Relaxed structures from a DFT study of a vacancy of Zn in ZnO (P63mc)

They can include metastable forms and reference structures, such as a clean host or a free molecule. Learned potentials proposed many of the starting structures, and made any amorphous part.

A periodic cell (O70Zn69, charge +1, net moment 3 μB), relaxed in HSE06:
139
Lattice="0 11.2078 -5.2115 8.0885 -8.4059 -5.2115 -8.0885 -8.4059 -5.2115" pbc="T T T"
O 0.003 -9.345 -13.657
O 0.003 -3.737 -13.642
Zn 3.237 -1.871 -13.058
Zn -0.001 -7.467 -13.024
Zn -1.608 -4.677 -13.041
Zn 1.628 -4.667 -13.029
Zn -3.235 -1.859 -13.043
Zn 0.009 -1.863 -13.032
O -1.615 -10.273 -11.052
O -3.229 -7.473 -11.06
O -1.618 -4.678 -11.051
O -3.24 -1.867 -11.053
O 3.236 -1.872 -11.067
O -4.852 0.936 -11.052
O -0.004 -13.078 -11.038
O 1.619 -10.27 -11.034
O 0.005 -7.48 -11.047
O 3.236 -7.482 -11.042
O 1.618 -4.677 -11.048
O -0.005 -1.872 -11.049
O -1.624 0.934 -11.047
O 1.615 0.931 -11.046
O 4.858 0.932 -11.046
Zn 1.661 -12.168 -10.454
Zn -3.239 -3.74 -10.526
Zn 0.003 -14.944 -10.399
Zn -1.617 -12.136 -10.415
Zn -0.002 -9.346 -10.408
Zn -1.606 -6.548 -10.432
Zn 1.622 -6.541 -10.419
Zn 0.008 -3.738 -10.435
Zn 3.236 -3.734 -10.434
Zn -4.852 -0.924 -10.43
Zn -1.613 -0.932 -10.43
Zn 1.623 -0.942 -10.437
Zn 4.85 -0.942 -10.437
Zn -6.466 1.866 -10.409
Zn -3.239 1.865 -10.408
Zn -0.001 1.866 -10.43
Zn 3.236 1.861 -10.433
Zn 6.474 1.866 -10.429
O 1.613 -12.141 -8.453
O -4.852 -6.774 -8.532
O 3.236 -3.732 -8.45
O -6.673 -3.619 -8.529
O -3.036 -3.622 -8.526
O 1.616 -0.942 -8.453
O 4.856 -0.942 -8.453
O -4.853 4.66 -8.454
O -1.618 -12.14 -8.44
O -3.236 -9.338 -8.449
O -0.002 -9.342 -8.434
O 3.236 -9.336 -8.422
O -1.608 -6.544 -8.448
O 1.621 -6.535 -8.439
O 4.851 -6.535 -8.439
O -0.002 -3.738 -8.448
O 6.474 -3.738 -8.448
O -4.852 -0.926 -8.447
O -1.619 -0.939 -8.446
O -6.472 1.863 -8.436
O -3.232 1.864 -8.436
O -0.003 1.863 -8.447
O 3.236 1.858 -8.441
O 6.475 1.864 -8.447
O -1.62 4.669 -8.431
O 1.612 4.672 -8.437
O 4.86 4.672 -8.437
Zn 3.236 3.732 -7.876
Zn -4.852 -10.276 -7.816
Zn -1.612 -10.281 -7.811
Zn 1.619 -10.286 -7.817
Zn 4.854 -10.286 -7.816
Zn -3.151 -7.511 -7.766
Zn 0.024 -7.483 -7.809
Zn 3.236 -7.47 -7.803
Zn -1.543 -4.723 -7.768
Zn 1.63 -4.668 -7.818
Zn 4.842 -4.668 -7.818
Zn 0.006 -1.868 -7.819
Zn 3.236 -1.867 -7.825
Zn 6.467 -1.868 -7.818
Zn -6.46 -1.776 -7.761
Zn -3.243 -1.78 -7.763
Zn -1.615 0.939 -7.813
Zn 1.61 0.922 -7.841
Zn 4.862 0.922 -7.841
Zn -4.852 0.956 -7.804
Zn -3.244 3.739 -7.818
Zn -0.009 3.729 -7.831
Zn -1.625 6.543 -7.821
Zn 1.618 6.548 -7.833
O 3.236 3.733 -5.858
O -6.473 -7.477 -5.827
O -3.231 -7.477 -5.827
O -0.004 -7.469 -5.833
O 3.236 -7.469 -5.821
O 6.477 -7.469 -5.833
O -4.852 -4.672 -5.834
O -1.611 -4.673 -5.827
O 1.616 -4.666 -5.839
O 4.857 -4.666 -5.839
O -3.235 -1.864 -5.823
O -0.001 -1.867 -5.841
O 3.236 -1.863 -5.843
O -1.621 0.926 -5.836
O 1.613 0.933 -5.849
O -3.235 3.729 -5.836
O 0.001 3.726 -5.841
O -1.611 6.534 -5.838
O 1.624 6.54 -5.843
O 0.008 9.34 -5.835
Zn 3.236 1.867 -5.323
Zn 1.621 4.667 -5.32
Zn -4.852 -6.491 -5.243
Zn -1.619 -6.538 -5.188
Zn 1.613 -6.533 -5.213
Zn 4.859 -6.533 -5.214
Zn -3.276 -3.762 -5.242
Zn 0.001 -3.73 -5.204
Zn 3.236 -3.733 -5.22
Zn -4.852 -0.935 -5.178
Zn -1.614 -0.94 -5.197
Zn 1.616 -0.94 -5.222
Zn 4.856 -0.94 -5.222
Zn -3.238 1.864 -5.208
Zn -0.01 1.858 -5.221
Zn -1.625 4.668 -5.223
Zn -0.003 7.475 -5.219
O -3.229 -3.734 -3.241
O 0.002 -3.734 -3.229
O 3.237 -3.73 -3.238
O -1.614 -0.936 -3.223
O 1.619 -0.933 -3.238
O -0.007 1.861 -3.237
Zn -0.004 -1.876 -2.599
Zn -1.64 0.922 -2.597
Zn 1.536 0.894 -2.555
Zn -0.076 3.681 -2.555

A periodic cell (O70Zn69, charge -1, net moment 1 μB), relaxed in HSE06:
139
Lattice="0 11.2078 -5.2115 8.0885 -8.4059 -5.2115 -8.0885 -8.4059 -5.2115" pbc="T T T"
O -0.006 -9.344 -13.652
O -0.002 -3.74 -13.659
Zn 0 -7.471 -13.043
Zn -1.615 -4.681 -13.033
Zn 1.616 -4.68 -13.045
Zn -3.265 -1.86 -13.029
Zn 0.002 -1.884 -13.036
Zn 3.236 -1.867 -13.03
O -1.631 -10.273 -11.053
O -3.245 -7.475 -11.053
O -0.01 -7.479 -11.052
O 3.237 -7.475 -11.101
O 1.614 -4.67 -11.06
O -0.002 -1.867 -11.058
O 3.234 -1.864 -11.052
O 1.618 0.943 -11.064
O 4.839 0.937 -11.05
O -0.006 -13.065 -11.041
O 1.613 -10.275 -11.046
O -1.617 -4.683 -11.049
O -3.218 -1.888 -11.044
O -1.597 0.935 -11.042
O -4.829 0.944 -10.81
Zn 1.628 -6.549 -10.462
Zn -4.849 -0.912 -10.477
Zn -6.446 1.856 -10.482
Zn -0.012 -14.945 -10.433
Zn -1.639 -12.15 -10.431
Zn 1.616 -12.142 -10.424
Zn -0.006 -9.345 -10.435
Zn -1.622 -6.546 -10.429
Zn -3.237 -3.742 -10.423
Zn -0.002 -3.738 -10.437
Zn 3.233 -3.74 -10.443
Zn -1.627 -0.94 -10.415
Zn 1.612 -0.926 -10.442
Zn 4.853 -0.928 -10.426
Zn -3.238 1.864 -10.42
Zn 0.011 1.882 -10.413
Zn 3.232 1.884 -10.427
Zn 6.469 1.873 -10.436
O -1.609 -12.155 -8.45
O 3.228 -9.336 -8.464
O -3.017 -9.207 -8.535
O 1.615 -6.547 -8.474
O 4.849 -6.545 -8.468
O 0 -3.741 -8.462
O 3.229 -3.743 -8.47
O 1.611 -0.93 -8.47
O 3.229 1.878 -8.452
O 1.615 -12.14 -8.442
O -0.01 -9.342 -8.448
O -4.86 -6.514 -8.443
O -1.622 -6.544 -8.443
O -6.48 -3.733 -8.441
O -3.229 -3.747 -8.439
O 6.461 -3.726 -8.446
O -4.847 -0.97 -8.435
O -1.612 -0.938 -8.443
O 4.843 -0.929 -8.444
O -6.495 1.876 -8.439
O -3.195 1.884 -8.41
O 0.004 1.867 -8.444
O 6.463 1.858 -8.449
O 4.871 4.642 -8.446
O -4.85 4.673 -8.434
O -1.615 4.678 -8.433
O 1.598 4.66 -8.439
Zn 3.217 -1.879 -7.85
Zn -4.85 0.929 -7.92
Zn -1.558 -10.343 -7.774
Zn 1.627 -10.269 -7.83
Zn 4.848 -10.271 -7.822
Zn 0.009 -7.468 -7.819
Zn 3.237 -7.468 -7.828
Zn -3.266 -7.377 -7.766
Zn -1.608 -4.662 -7.814
Zn 1.618 -4.679 -7.834
Zn 4.846 -4.679 -7.838
Zn -4.865 -4.649 -7.812
Zn -6.467 -1.862 -7.825
Zn -3.232 -1.87 -7.818
Zn 0.006 -1.872 -7.822
Zn 6.465 -1.865 -7.831
Zn -1.605 0.927 -7.802
Zn 1.62 0.932 -7.82
Zn 4.841 0.946 -7.831
Zn -3.229 3.739 -7.811
Zn 0 3.734 -7.804
Zn 3.229 3.76 -7.825
Zn -1.61 6.549 -7.808
Zn 1.651 6.587 -7.823
O 1.606 -4.671 -5.873
O 4.853 -4.669 -5.873
O 0.002 -1.881 -5.862
O 3.222 -1.876 -5.883
O 1.624 0.934 -5.858
O -3.223 -7.454 -5.822
O 0.007 -7.466 -5.844
O 3.229 -7.462 -5.85
O 6.458 -7.466 -5.846
O -6.477 -7.448 -5.825
O -4.85 -4.667 -5.831
O -1.614 -4.671 -5.839
O -3.225 -1.872 -5.834
O -1.604 0.921 -5.825
O -3.232 3.737 -5.832
O -0.002 3.724 -5.828
O 3.235 3.733 -5.839
O -1.622 6.539 -5.828
O 1.609 6.527 -5.832
O -0.016 9.34 -5.831
Zn 4.805 -0.956 -5.306
Zn -4.862 -6.541 -5.2
Zn -1.6 -6.529 -5.193
Zn 1.623 -6.513 -5.195
Zn 4.845 -6.519 -5.207
Zn -3.228 -3.735 -5.208
Zn 0.013 -3.731 -5.203
Zn 3.226 -3.727 -5.173
Zn -4.845 -0.923 -5.242
Zn -1.594 -0.949 -5.193
Zn 1.625 -0.948 -5.161
Zn -3.237 1.853 -5.241
Zn 0.015 1.851 -5.19
Zn 3.218 1.868 -5.213
Zn -1.612 4.667 -5.212
Zn 1.615 4.672 -5.216
Zn 0.011 7.479 -5.218
O 3.252 -3.887 -3.292
O 1.5 -0.842 -3.281
O -3.24 -3.739 -3.229
O -0.011 -3.74 -3.232
O -1.637 -0.944 -3.223
O -0.016 1.901 -3.22
Zn 0.057 -1.859 -2.61
Zn -1.612 0.925 -2.621
Zn 1.612 0.909 -2.6
Zn -0.01 3.748 -2.6

A periodic cell (O70Zn69, net moment 2 μB), relaxed in HSE06:
139
Lattice="0 11.2078 -5.2115 8.0885 -8.4059 -5.2115 -8.0885 -8.4059 -5.2115" pbc="T T T"
O 0.003 -9.325 -13.646
O -0.003 -3.734 -13.646
Zn -3.242 -1.854 -13.05
Zn 3.237 -1.865 -13.088
Zn 0 -7.476 -13.022
Zn -1.617 -4.668 -13.045
Zn 1.618 -4.663 -13.023
Zn 0.005 -1.856 -13.047
O -1.625 -10.268 -11.056
O -3.243 -7.465 -11.062
O -1.63 -4.667 -11.054
O -3.244 -1.861 -11.062
O -0.01 -1.866 -11.057
O 3.236 -1.866 -11.078
O -4.856 0.936 -11.052
O -1.627 0.933 -11.058
O 1.611 0.936 -11.058
O -0.007 -13.078 -11.046
O 1.618 -10.265 -11.044
O -0.005 -7.467 -11.04
O 3.235 -7.473 -11.039
O 1.612 -4.669 -11.039
O 4.856 0.937 -11.039
Zn 1.665 -12.168 -10.492
Zn -3.269 -3.737 -10.529
Zn 1.623 -0.939 -10.451
Zn 0.002 -14.929 -10.414
Zn -1.612 -12.14 -10.442
Zn 0.003 -9.349 -10.436
Zn -1.62 -6.539 -10.439
Zn 1.618 -6.538 -10.423
Zn -0.004 -3.731 -10.439
Zn 3.242 -3.727 -10.442
Zn -4.869 -0.933 -10.422
Zn -1.622 -0.932 -10.433
Zn 4.854 -0.944 -10.441
Zn -6.472 1.863 -10.406
Zn -3.242 1.857 -10.405
Zn -0.006 1.869 -10.439
Zn 3.231 1.863 -10.436
Zn 6.477 1.866 -10.422
O -1.626 -12.138 -8.454
O 1.606 -12.136 -8.455
O -3.244 -9.335 -8.453
O -4.855 -6.785 -8.542
O -1.619 -6.539 -8.452
O -6.538 -3.695 -8.491
O -0.01 -3.733 -8.452
O 3.232 -3.73 -8.456
O -3.026 -3.611 -8.538
O 1.613 -0.94 -8.463
O 4.855 -0.939 -8.454
O -0.006 1.866 -8.46
O 1.607 4.677 -8.471
O -0.009 -9.339 -8.449
O 3.235 -9.336 -8.432
O 1.614 -6.532 -8.441
O 4.843 -6.537 -8.439
O 6.462 -3.745 -8.437
O -4.86 -0.916 -8.446
O -1.624 -0.935 -8.448
O -6.477 1.874 -8.433
O -3.236 1.862 -8.433
O 3.23 1.862 -8.448
O 6.471 1.872 -8.44
O -4.85 4.647 -8.424
O -1.618 4.671 -8.436
O 4.85 4.677 -8.445
Zn 3.218 3.742 -7.87
Zn -4.861 -10.275 -7.814
Zn -1.617 -10.282 -7.826
Zn 1.615 -10.286 -7.834
Zn 4.855 -10.272 -7.81
Zn -3.159 -7.508 -7.764
Zn 0.013 -7.484 -7.825
Zn 3.232 -7.472 -7.815
Zn -1.55 -4.719 -7.767
Zn 1.628 -4.662 -7.831
Zn 4.853 -4.664 -7.823
Zn -6.46 -1.923 -7.818
Zn 0.001 -1.861 -7.822
Zn 3.238 -1.864 -7.832
Zn 6.486 -1.877 -7.834
Zn -3.263 -1.775 -7.768
Zn -4.866 0.945 -7.804
Zn -1.615 0.942 -7.812
Zn 1.605 0.926 -7.844
Zn 4.857 0.925 -7.844
Zn -3.234 3.736 -7.805
Zn 0.001 3.736 -7.824
Zn -1.612 6.54 -7.804
Zn 1.617 6.537 -7.824
O 1.614 -4.66 -5.853
O 1.607 0.935 -5.856
O 0.001 3.727 -5.861
O 3.224 3.74 -5.881
O 1.624 6.542 -5.861
O -6.475 -7.481 -5.826
O -3.228 -7.486 -5.825
O -0.012 -7.468 -5.849
O 3.232 -7.47 -5.834
O 6.473 -7.471 -5.828
O -1.602 -4.67 -5.828
O 4.846 -4.666 -5.84
O -3.227 -1.858 -5.824
O -0.001 -1.862 -5.844
O 3.229 -1.858 -5.848
O -1.619 0.931 -5.837
O -3.228 3.733 -5.828
O -1.606 6.532 -5.828
O 0.004 9.335 -5.833
O -4.822 -4.686 -5.711
Zn 3.222 1.892 -5.322
Zn -4.852 -6.51 -5.218
Zn -1.622 -6.535 -5.188
Zn 1.608 -6.53 -5.235
Zn 4.854 -6.532 -5.219
Zn -3.257 -3.749 -5.217
Zn 0.006 -3.725 -5.204
Zn 3.233 -3.729 -5.226
Zn -4.863 -0.94 -5.199
Zn -1.613 -0.93 -5.193
Zn 1.614 -0.929 -5.218
Zn 4.852 -0.934 -5.23
Zn -3.236 1.868 -5.207
Zn -0.008 1.879 -5.212
Zn -1.6 4.663 -5.198
Zn 1.61 4.674 -5.171
Zn 0.014 7.461 -5.195
O -3.209 -3.722 -3.212
O 0.004 -3.73 -3.234
O 3.23 -3.725 -3.247
O -1.612 -0.925 -3.219
O 1.614 -0.926 -3.235
O -0.017 1.868 -3.235
Zn -0.007 -1.875 -2.594
Zn -1.633 0.945 -2.595
Zn 1.524 0.914 -2.558
Zn 0.054 3.758 -2.609

A periodic cell (O70Zn69, charge -1, net moment 1 μB), relaxed in HSE06:
139
Lattice="0 11.2078 -5.2115 8.0885 -8.4059 -5.2115 -8.0885 -8.4059 -5.2115" pbc="T T T"
O -0.005 -3.742 -13.651
O -0.014 -9.309 -13.643
Zn 3.24 -1.875 -13.131
Zn -0.009 -7.462 -13.023
Zn -1.622 -4.669 -13.042
Zn 1.623 -4.666 -13.036
Zn -3.246 -1.858 -13.043
Zn 0.002 -1.87 -13.043
O -1.629 -10.27 -11.057
O -3.234 -7.473 -11.084
O -1.63 -4.672 -11.053
O -3.244 -1.873 -11.053
O -0.009 -1.878 -11.051
O 3.238 -1.873 -11.101
O 1.615 0.932 -11.06
O -0.014 -13.078 -11.042
O 1.613 -10.252 -11.036
O -0.004 -7.463 -11.04
O 3.239 -7.471 -11.042
O 1.614 -4.673 -11.046
O -4.852 0.929 -11.05
O -1.616 0.918 -11.048
O 4.858 0.933 -11.043
Zn 1.644 -12.156 -10.482
Zn -3.282 -3.759 -10.519
Zn 3.245 -3.728 -10.453
Zn 4.853 -0.951 -10.452
Zn 1.629 -0.947 -10.461
Zn 0.012 -14.938 -10.429
Zn -1.618 -12.139 -10.436
Zn -0.01 -9.343 -10.433
Zn -1.638 -6.549 -10.43
Zn 1.618 -6.54 -10.424
Zn -0.005 -3.743 -10.435
Zn -4.869 -0.936 -10.424
Zn -1.621 -0.944 -10.428
Zn -6.472 1.868 -10.427
Zn -3.236 1.86 -10.423
Zn -0.001 1.864 -10.437
Zn 3.234 1.862 -10.443
Zn 6.478 1.863 -10.423
O -4.835 -6.693 -8.505
O 3.23 -3.734 -8.463
O -6.589 -3.645 -8.493
O -3.016 -3.605 -8.536
O 1.616 -0.946 -8.474
O 4.85 -0.943 -8.467
O 0.001 1.861 -8.462
O 3.231 1.858 -8.469
O 1.613 4.672 -8.47
O -1.624 -12.154 -8.449
O 1.595 -12.136 -8.439
O -3.216 -9.37 -8.446
O -0.001 -9.346 -8.448
O 3.24 -9.339 -8.433
O -1.608 -6.554 -8.45
O 1.617 -6.539 -8.442
O 4.85 -6.543 -8.44
O -0.009 -3.74 -8.448
O 6.452 -3.748 -8.434
O -4.859 -0.912 -8.443
O -1.62 -0.942 -8.442
O -6.478 1.869 -8.441
O -3.228 1.855 -8.439
O 6.463 1.876 -8.446
O -4.846 4.632 -8.435
O -1.61 4.664 -8.442
O 4.844 4.673 -8.443
Zn 3.218 3.722 -7.85
Zn -4.858 -10.252 -7.825
Zn -1.614 -10.288 -7.821
Zn 1.618 -10.287 -7.833
Zn 4.861 -10.273 -7.81
Zn -3.264 -7.466 -7.817
Zn 0.003 -7.49 -7.824
Zn 3.237 -7.473 -7.819
Zn -1.558 -4.742 -7.773
Zn 1.628 -4.668 -7.83
Zn 4.85 -4.67 -7.822
Zn -6.475 -1.895 -7.811
Zn 0.01 -1.867 -7.818
Zn 3.239 -1.866 -7.828
Zn 6.478 -1.879 -7.832
Zn -3.265 -1.775 -7.766
Zn -1.606 0.94 -7.813
Zn 1.619 0.923 -7.834
Zn 4.848 0.922 -7.837
Zn -4.863 0.953 -7.812
Zn -3.23 3.731 -7.817
Zn 0.008 3.73 -7.821
Zn -1.603 6.528 -7.801
Zn 1.621 6.534 -7.819
O 1.619 -4.663 -5.853
O 1.608 0.931 -5.872
O 0.004 3.721 -5.862
O 3.223 3.726 -5.883
O 1.625 6.536 -5.858
O -6.478 -7.485 -5.832
O -3.217 -7.494 -5.832
O -0.001 -7.473 -5.846
O 3.235 -7.47 -5.84
O 6.468 -7.473 -5.828
O -1.596 -4.671 -5.83
O 4.841 -4.669 -5.838
O -3.221 -1.852 -5.821
O 0.008 -1.864 -5.844
O 3.23 -1.86 -5.849
O -1.612 0.931 -5.839
O -3.224 3.73 -5.834
O -1.603 6.523 -5.824
O -0.001 9.326 -5.827
O -4.827 -4.662 -5.598
Zn -4.847 -6.518 -5.265
Zn -1.626 -6.546 -5.203
Zn 1.613 -6.532 -5.23
Zn 4.854 -6.534 -5.214
Zn -3.236 -3.742 -5.207
Zn 0.012 -3.724 -5.201
Zn 3.233 -3.722 -5.216
Zn -4.86 -0.939 -5.199
Zn -1.598 -0.928 -5.193
Zn 1.624 -0.911 -5.195
Zn 4.846 -0.918 -5.207
Zn -3.227 1.867 -5.208
Zn 0.015 1.87 -5.203
Zn 3.227 1.875 -5.174
Zn -1.593 4.653 -5.192
Zn 1.627 4.654 -5.161
Zn 0.017 7.453 -5.19
O -3.194 -3.722 -3.198
O 0.005 -3.739 -3.233
O 3.231 -3.728 -3.24
O -1.613 -0.928 -3.221
O 1.599 -0.947 -3.227
O -0.009 1.862 -3.232
Zn 0.002 -1.872 -2.593
Zn -1.608 0.943 -2.597
Zn 1.652 0.98 -2.611
Zn 0.058 3.743 -2.61

A periodic cell (O70Zn69, charge -2), relaxed in HSE06:
139
Lattice="0 11.2078 -5.2115 8.0885 -8.4059 -5.2115 -8.0885 -8.4059 -5.2115" pbc="T T T"
O -0.008 -9.344 -13.658
O -0.002 -3.732 -13.657
Zn -0.01 -7.477 -13.028
Zn -1.61 -4.685 -13.026
Zn 1.614 -4.673 -13.041
Zn -0.003 -1.866 -13.032
Zn 3.238 -1.875 -13.038
Zn -3.251 -1.842 -13.033
O -1.625 -10.279 -11.073
O -3.244 -7.466 -11.072
O 1.618 -4.669 -11.056
O 0.006 -1.871 -11.052
O 3.238 -1.869 -11.06
O 1.634 0.938 -11.06
O 4.842 0.938 -11.06
O -0.006 -13.063 -11.04
O 1.608 -10.271 -11.043
O -0.013 -7.482 -11.045
O -1.611 -4.687 -11.047
O -3.216 -1.89 -11.043
O -1.588 0.931 -11.044
O -4.851 0.932 -10.69
Zn 1.627 -6.556 -10.468
Zn -4.851 -0.936 -10.467
Zn -6.468 1.866 -10.472
Zn -3.233 1.866 -10.472
Zn -0.012 -14.938 -10.43
Zn -1.638 -12.131 -10.419
Zn 1.614 -12.136 -10.422
Zn -0.028 -9.35 -10.408
Zn -1.636 -6.56 -10.401
Zn -3.229 -3.746 -10.422
Zn -0.002 -3.742 -10.431
Zn 3.238 -3.741 -10.441
Zn -1.621 -0.93 -10.429
Zn 1.62 -0.929 -10.439
Zn 4.856 -0.929 -10.439
Zn 0.011 1.877 -10.435
Zn 3.238 1.888 -10.427
Zn 6.464 1.877 -10.436
O 3.238 -9.332 -8.473
O -3.06 -9.231 -8.501
O 1.623 -6.542 -8.479
O 4.852 -6.542 -8.479
O 0.011 -3.725 -8.457
O 3.238 -3.738 -8.47
O 6.464 -3.725 -8.457
O 1.627 -0.927 -8.469
O 4.848 -0.927 -8.469
O 0.012 1.859 -8.455
O 3.238 1.882 -8.457
O 6.463 1.859 -8.456
O -1.601 -12.149 -8.445
O 1.625 -12.146 -8.442
O 0.034 -9.346 -8.439
O -4.851 -6.507 -8.438
O -1.599 -6.499 -8.432
O -6.477 -3.736 -8.438
O -3.225 -3.736 -8.438
O -4.851 -0.986 -8.422
O -1.605 -0.938 -8.447
O -6.516 1.886 -8.425
O -3.186 1.886 -8.425
O 1.596 4.641 -8.443
O 4.88 4.641 -8.443
O -4.851 4.669 -8.443
O -1.611 4.674 -8.445
Zn -4.851 0.933 -7.975
Zn -1.652 -10.27 -7.822
Zn 1.632 -10.271 -7.83
Zn 4.844 -10.271 -7.83
Zn -3.248 -7.492 -7.818
Zn -0.006 -7.477 -7.836
Zn 3.238 -7.466 -7.835
Zn -4.851 -4.657 -7.813
Zn -1.602 -4.654 -7.809
Zn 1.623 -4.678 -7.837
Zn 4.852 -4.678 -7.837
Zn -6.477 -1.865 -7.815
Zn -3.225 -1.865 -7.815
Zn 0.018 -1.861 -7.821
Zn 3.238 -1.872 -7.832
Zn 6.457 -1.861 -7.821
Zn -1.603 0.929 -7.817
Zn 1.631 0.936 -7.82
Zn 4.845 0.936 -7.82
Zn -3.227 3.733 -7.829
Zn -0.003 3.721 -7.815
Zn 3.238 3.762 -7.823
Zn -1.611 6.54 -7.821
Zn 1.638 6.564 -7.821
O 3.238 -7.458 -5.854
O 1.615 -4.667 -5.874
O 4.86 -4.667 -5.874
O 0.012 -1.873 -5.862
O 3.238 -1.869 -5.883
O -4.851 0.935 -5.914
O 1.631 0.939 -5.86
O 0.016 -7.464 -5.849
O 6.459 -7.463 -5.849
O -6.48 -7.446 -5.826
O -3.221 -7.446 -5.826
O -4.851 -4.66 -5.829
O -1.607 -4.657 -5.829
O -3.221 -1.866 -5.831
O -1.6 0.924 -5.834
O -3.231 3.737 -5.844
O -0.002 3.719 -5.835
O 3.238 3.735 -5.837
O -1.619 6.535 -5.841
O 1.603 6.516 -5.831
O -0.025 9.336 -5.833
Zn -4.851 -0.915 -5.253
Zn -3.241 1.85 -5.256
Zn -4.851 -6.543 -5.219
Zn -1.601 -6.532 -5.218
Zn 1.627 -6.511 -5.201
Zn 4.848 -6.511 -5.201
Zn -3.227 -3.73 -5.211
Zn 0.025 -3.725 -5.207
Zn 3.238 -3.705 -5.169
Zn -1.585 -0.944 -5.196
Zn 1.656 -0.948 -5.157
Zn 4.82 -0.948 -5.157
Zn 0.023 1.845 -5.189
Zn 3.238 1.86 -5.203
Zn -1.611 4.664 -5.219
Zn 1.616 4.66 -5.21
Zn 0.008 7.476 -5.217
O 3.238 -3.945 -3.3
O 1.447 -0.825 -3.289
O -3.239 -3.74 -3.23
O -0.013 -3.743 -3.233
O -1.648 -0.94 -3.227
O -0.014 1.907 -3.221
Zn 0.039 -1.864 -2.611
Zn -1.607 0.929 -2.625
Zn 1.634 0.914 -2.607
Zn -0.011 3.752 -2.597
